Relaxed structures from a DFT study of CCHCCHCO adsorbed on Ni(111)

They can include metastable forms and reference structures, such as a clean host or a free molecule. Learned potentials proposed many of the starting structures, and made any amorphous part.

A slab (C5H2Ni64O, net moment 36.9 μB), relaxed in rev-vdW-DF2 with the first 32 atoms held:
72
Lattice="9.8909 0 0 -4.9455 8.5658 0 0 0 22.5" pbc="T T F"
Ni 0 0 6
Ni 2.473 0 6
Ni 4.946 0 6
Ni 7.418 0 6
Ni -1.236 2.141 6
Ni 1.236 2.141 6
Ni 3.709 2.141 6
Ni 6.182 2.141 6
Ni -2.473 4.283 6
Ni 0 4.283 6
Ni 2.473 4.283 6
Ni 4.946 4.283 6
Ni -3.709 6.424 6
Ni -1.236 6.424 6
Ni 1.236 6.424 6
Ni 3.709 6.424 6
Ni 0 1.428 8.019
Ni 2.473 1.428 8.019
Ni 4.946 1.428 8.019
Ni 7.418 1.428 8.019
Ni -1.236 3.569 8.019
Ni 1.236 3.569 8.019
Ni 3.709 3.569 8.019
Ni 6.182 3.569 8.019
Ni -2.473 5.71 8.019
Ni 0 5.71 8.019
Ni 2.473 5.71 8.019
Ni 4.946 5.71 8.019
Ni -3.709 7.852 8.019
Ni -1.236 7.852 8.019
Ni 1.236 7.852 8.019
Ni 3.709 7.852 8.019
Ni 1.244 0.729 10.04
Ni 3.712 0.711 10.018
Ni 6.189 0.717 10.028
Ni 8.664 0.725 10.034
Ni 0.011 2.86 10.044
Ni 2.484 2.857 10.028
Ni 4.96 2.861 10.019
Ni 7.431 2.858 10.04
Ni 1.231 4.991 10.044
Ni 3.713 4.998 10.029
Ni -2.476 7.136 10.022
Ni -0.002 7.133 10.016
Ni 2.478 7.136 10.021
Ni 4.953 7.143 10.023
Ni -1.24 4.984 10.062
Ni 6.187 4.984 10.072
Ni 0.016 0.007 12.029
Ni 7.442 0.01 12.022
Ni 3.768 2.088 12.048
Ni 6.208 2.099 12.018
Ni -3.716 6.446 12.024
Ni -1.242 6.469 12.012
Ni 1.232 6.488 12.007
Ni 3.723 6.475 12.014
Ni -2.46 8.56 12.019
Ni 0.014 8.556 12.023
Ni -1.198 2.132 12.099
Ni 1.28 2.101 12.092
Ni -0.014 4.346 12.12
Ni 4.949 4.286 12.125
Ni 7.357 4.3 12.129
Ni 2.446 4.368 12.072
C 3.734 3.485 13.229
C -1.112 3.343 13.578
C 1.362 3.265 13.594
O 7.639 3.745 14.011
C 2.636 3.76 14.067
C 0.139 3.701 14.175
H 2.709 4.418 14.944
H 0.122 4.355 15.059

A slab (C5H2Ni64O, net moment 37.3 μB), relaxed in rev-vdW-DF2 with the first 32 atoms held:
72
Lattice="9.8909 0 0 -4.9455 8.5658 0 0 0 22.5" pbc="T T F"
Ni 0 0 6
Ni 2.473 0 6
Ni 4.946 0 6
Ni 7.418 0 6
Ni -1.236 2.141 6
Ni 1.236 2.141 6
Ni 3.709 2.141 6
Ni 6.182 2.141 6
Ni -2.473 4.283 6
Ni 0 4.283 6
Ni 2.473 4.283 6
Ni 4.946 4.283 6
Ni -3.709 6.424 6
Ni -1.236 6.424 6
Ni 1.236 6.424 6
Ni 3.709 6.424 6
Ni 0 1.428 8.019
Ni 2.473 1.428 8.019
Ni 4.946 1.428 8.019
Ni 7.418 1.428 8.019
Ni -1.236 3.569 8.019
Ni 1.236 3.569 8.019
Ni 3.709 3.569 8.019
Ni 6.182 3.569 8.019
Ni -2.473 5.71 8.019
Ni 0 5.71 8.019
Ni 2.473 5.71 8.019
Ni 4.946 5.71 8.019
Ni -3.709 7.852 8.019
Ni -1.236 7.852 8.019
Ni 1.236 7.852 8.019
Ni 3.709 7.852 8.019
Ni 1.239 0.71 10.028
Ni 3.712 0.708 10.021
Ni 6.195 0.703 10.049
Ni 8.654 0.706 10.041
Ni 0.003 2.845 10.011
Ni 2.48 2.863 10.007
Ni 4.947 2.859 10.02
Ni 7.422 2.85 10.032
Ni -1.221 4.983 10.044
Ni 1.236 4.992 10.049
Ni 3.708 5.01 10.031
Ni 6.185 5.001 10.023
Ni -2.465 7.132 10.028
Ni 2.475 7.135 10.047
Ni 4.947 7.146 10.036
Ni 0.02 7.119 10.06
Ni 4.91 0.005 12.019
Ni 1.314 2.122 12.037
Ni 3.726 2.134 12.02
Ni 6.128 2.158 12.011
Ni 2.521 4.261 12.011
Ni 4.95 4.29 12.023
Ni 7.382 4.303 12.018
Ni -3.705 6.422 12.031
Ni -1.255 6.41 12.03
Ni -2.452 8.548 12.024
Ni 7.356 -0.001 12.124
Ni 8.57 2.143 12.072
Ni -0.003 4.268 12.123
Ni 1.195 6.367 12.13
Ni 3.732 6.429 12.101
Ni -4.893 8.557 12.086
C 0.095 2.806 13.216
C 8.997 0.65 13.601
C 2.741 7.119 13.588
O 1.814 6.341 14.011
C -0.674 1.996 14.074
C 3.058 8.381 14.183
H -1.189 2.388 14.962
H 7.428 0.132 15.064

A slab (C5H2Ni64O, net moment 37.1 μB), relaxed in rev-vdW-DF2 with the first 32 atoms held:
72
Lattice="9.8909 0 0 -4.9455 8.5658 0 0 0 22.5" pbc="T T F"
Ni 0 0 6
Ni 2.473 0 6
Ni 4.946 0 6
Ni 7.418 0 6
Ni -1.236 2.141 6
Ni 1.236 2.141 6
Ni 3.709 2.141 6
Ni 6.182 2.141 6
Ni -2.473 4.283 6
Ni 0 4.283 6
Ni 2.473 4.283 6
Ni 4.946 4.283 6
Ni -3.709 6.424 6
Ni -1.236 6.424 6
Ni 1.236 6.424 6
Ni 3.709 6.424 6
Ni 0 1.428 8.019
Ni 2.473 1.428 8.019
Ni 4.946 1.428 8.019
Ni 7.418 1.428 8.019
Ni -1.236 3.569 8.019
Ni 1.236 3.569 8.019
Ni 3.709 3.569 8.019
Ni 6.182 3.569 8.019
Ni -2.473 5.71 8.019
Ni 0 5.71 8.019
Ni 2.473 5.71 8.019
Ni 4.946 5.71 8.019
Ni -3.709 7.852 8.019
Ni -1.236 7.852 8.019
Ni 1.236 7.852 8.019
Ni 3.709 7.852 8.019
Ni 1.242 0.711 10.028
Ni 3.718 0.711 10.03
Ni 6.189 0.72 10.046
Ni 8.653 0.706 10.016
Ni 0.003 2.853 10.033
Ni 2.481 2.855 10.032
Ni 7.426 2.857 10.013
Ni -1.227 5.005 10.035
Ni 1.236 4.996 10.04
Ni 3.706 4.992 10.024
Ni 6.18 5.001 10.018
Ni 2.464 7.135 10.031
Ni 4.945 7.138 10.02
Ni 4.968 2.847 10.051
Ni -2.451 7.127 10.06
Ni 0.007 7.133 10.055
Ni 2.476 0.014 12.032
Ni 4.951 0.024 12.03
Ni 1.266 2.125 12.028
Ni 3.726 2.141 12.034
Ni 2.482 4.274 12.035
Ni 4.908 4.298 12.016
Ni 7.36 4.369 12.026
Ni 3.709 6.42 12.019
Ni 6.143 6.466 12.012
Ni 2.491 8.534 12.02
Ni -4.932 8.559 12.024
Ni -1.191 2.094 12.056
Ni 0.043 4.245 12.067
Ni 1.257 6.42 12.134
Ni 6.198 2.135 12.167
Ni -1.24 6.467 12.167
C 7.515 2.873 13.217
C -0.965 4.82 13.561
C 0.664 6.684 13.922
C -2.069 4 14.019
C -0.652 6.084 14.142
O 1.317 7.357 14.691
H 7.219 4.285 14.893
H -1.224 6.482 14.995
